Relaxed structures: I4/mmm In(110) on P4/mbm YB4(001)

9 cells of In(110) on 2 of YB4(001), with [1-1-1] along [110]; the film is strained by +1.1% and +0.2% in the plane and −1.1% along its normal. The learned potential PET-MAD placed the film on the substrate, for up to three pairs of terminations. DFT then relaxed up to 6 Å on each side of the interface, with the rest of the substrate held and the rest of the film rigid, and the same atoms of each slab alone.

The strained slab of I4/mmm In(110) alone (In45), relaxed in r2SCAN+rVV10:
45
Lattice="7.0959 7.0959 0 -7.0959 7.0959 0 0 0 22.4" pbc="T T F"
In -0.796 0.855 6.399
In -3.16 3.227 6.4
In 1.566 3.223 6.407
In -5.524 5.587 6.406
In -0.797 5.584 6.406
In 3.935 5.592 6.404
In -3.165 7.956 6.404
In 1.571 7.956 6.402
In -0.791 10.322 6.407
In -0.787 3.226 8.835
In -3.154 5.592 8.835
In 1.578 5.6 8.835
In -5.519 7.959 8.834
In -0.792 7.958 8.831
In 3.945 7.965 8.831
In -3.154 10.33 8.833
In 1.578 10.322 8.836
In -0.788 12.694 8.835
In -0.776 0.877 11.209
In -3.142 3.242 11.209
In 1.589 3.242 11.209
In -5.507 5.607 11.209
In -0.776 5.607 11.209
In 3.954 5.607 11.209
In -3.142 7.973 11.209
In 1.589 7.973 11.209
In -0.776 10.338 11.209
In -0.775 3.237 13.518
In -3.14 5.602 13.518
In 1.59 5.602 13.518
In -5.506 7.967 13.518
In -0.775 7.967 13.518
In 3.955 7.967 13.518
In -3.14 10.333 13.518
In 1.59 10.333 13.518
In -0.775 12.698 13.518
In -0.775 0.876 15.828
In -3.14 3.241 15.828
In 1.59 3.241 15.828
In -5.506 5.606 15.828
In -0.775 5.606 15.828
In 3.956 5.606 15.828
In -3.14 7.971 15.828
In 1.59 7.971 15.828
In -0.775 10.337 15.828

The interface (B96In45Y24), relaxed in r2SCAN+rVV10:
165
Lattice="7.0959 7.0959 0 -7.0959 7.0959 0 0 0 35.84" pbc="T T F"
Y -1.315 2.237 7.02
Y 1.307 4.857 7.018
Y -2.24 5.792 7.021
Y 4.856 5.792 7.021
Y -4.859 8.409 7.017
Y 2.237 8.409 7.017
Y -1.315 9.333 7.02
Y 1.307 11.953 7.018
B 3.546 3.547 7.491
B -0.002 7.094 7.49
B 7.094 7.094 7.49
B 3.546 10.643 7.491
B 0.276 1.232 8.807
B 0.629 2.913 8.818
B 2.311 3.272 8.807
B -2.316 3.823 8.808
B -0.634 4.178 8.816
B -3.825 4.781 8.806
B 3.271 4.781 8.806
B -0.276 5.86 8.809
B -4.18 6.463 8.817
B 2.916 6.463 8.817
B -5.863 6.819 8.809
B 1.233 6.819 8.809
B -1.234 7.37 8.809
B 5.862 7.37 8.809
B -2.916 7.728 8.819
B 4.18 7.728 8.819
B 0.276 8.328 8.807
B -3.273 9.409 8.811
B 3.822 9.409 8.811
B 0.629 10.009 8.818
B 2.311 10.368 8.807
B -2.316 10.919 8.808
B -0.634 11.274 8.816
B -0.276 12.956 8.809
B -3.549 3.548 10.015
B 3.547 3.548 10.015
B -7.095 7.094 10.016
B 0.001 7.094 10.016
Y -1.302 2.245 10.81
Y 1.296 4.843 10.808
Y -2.249 5.796 10.81
Y 4.847 5.796 10.81
Y -4.849 8.394 10.809
Y 2.247 8.394 10.809
Y -1.302 9.341 10.81
Y 1.296 11.939 10.808
B 0.001 0 11.624
B -3.548 3.549 11.624
B 3.548 3.549 11.624
B 0.001 7.096 11.624
B 0.267 1.25 12.822
B 0.616 2.931 12.828
B 2.298 3.281 12.821
B -2.299 3.817 12.821
B -0.618 4.166 12.825
B -3.817 4.794 12.822
B 3.275 4.797 12.824
B -0.268 5.848 12.822
B -4.17 6.476 12.827
B 2.93 6.479 12.826
B -5.851 6.829 12.825
B 1.249 6.826 12.822
B -1.245 7.365 12.818
B 5.848 7.369 12.823
B -2.928 7.718 12.825
B 4.166 7.715 12.823
B 0.272 8.342 12.818
B -3.281 9.399 12.82
B 3.819 9.397 12.823
B 0.621 10.024 12.826
B 2.303 10.373 12.822
B -2.306 10.916 12.825
B -0.622 11.266 12.83
B -0.273 12.95 12.826
B -0.007 0.015 14.019
B -3.538 3.544 14.015
B 3.535 3.551 14.017
B 0.006 7.093 14.01
Y -2.238 5.786 14.829
Y 4.846 5.8 14.835
Y -4.846 8.396 14.828
Y 2.248 8.398 14.833
Y -1.307 9.338 14.794
Y 1.299 11.946 14.803
Y -1.301 2.254 14.863
Y 1.304 4.857 14.859
B -3.553 3.553 15.648
B -0.01 7.102 15.639
B 0.002 0.011 15.655
B -3.553 10.634 15.651
B -4.171 6.477 16.636
B -2.925 7.72 16.645
B 0.618 10.025 16.607
B -0.62 11.269 16.606
B 0.626 2.927 16.743
B -0.634 4.183 16.674
B 2.922 6.473 16.669
B 4.168 7.725 16.716
B -2.33 3.821 16.848
B -3.826 4.808 16.817
B 3.306 4.792 16.846
B -0.272 5.865 16.829
B -5.838 6.822 16.808
B 1.23 6.847 16.832
B -1.26 7.358 16.805
B 0.251 8.352 16.81
B -3.267 9.392 16.812
B 3.777 9.409 16.848
B 2.276 10.389 16.797
B -2.284 10.906 16.805
B -0.256 12.928 16.807
B 0.264 1.233 16.863
B 2.317 3.303 16.857
B 5.856 7.339 16.86
B -0.035 7.133 18.028
B -3.47 10.638 18.043
B 3.45 10.677 18.034
B 0.034 14.11 18.031
In -0.228 10.243 18.846
In -3.458 6.97 18.968
In -0.775 4.068 19.077
In 2.567 6.361 19.053
In 1.584 2.221 19.186
In 4.811 8.424 19.173
In -0.454 6.975 20.315
In 2.93 10.764 20.298
In 0.092 13.655 20.282
In -2.965 10.826 20.353
In 1.602 4.887 21.729
In 1.976 8.279 21.831
In 0.181 11.057 21.924
In -1.802 4.44 22.019
In -4.502 6.303 21.982
In 4.799 6.258 22.083
In -2.209 8.573 22.11
In 0.254 1.807 22.18
In 0.223 4.095 24.4
In -2.143 6.46 24.4
In 2.588 6.46 24.4
In -4.508 8.825 24.4
In 0.223 8.825 24.4
In 4.953 8.825 24.4
In -2.143 11.19 24.4
In 2.588 11.19 24.4
In 0.223 13.556 24.4
In 0.224 1.724 26.709
In -2.142 4.089 26.709
In 2.589 4.089 26.709
In -4.507 6.454 26.709
In 0.224 6.454 26.709
In 4.954 6.454 26.709
In -2.142 8.82 26.709
In 2.589 8.82 26.709
In 0.224 11.185 26.709
In 0.224 4.093 29.018
In -2.141 6.458 29.018
In 2.589 6.458 29.018
In -4.507 8.824 29.018
In 0.224 8.824 29.018
In 4.955 8.824 29.018
In -2.141 11.189 29.018
In 2.589 11.189 29.018
In 0.224 13.554 29.018
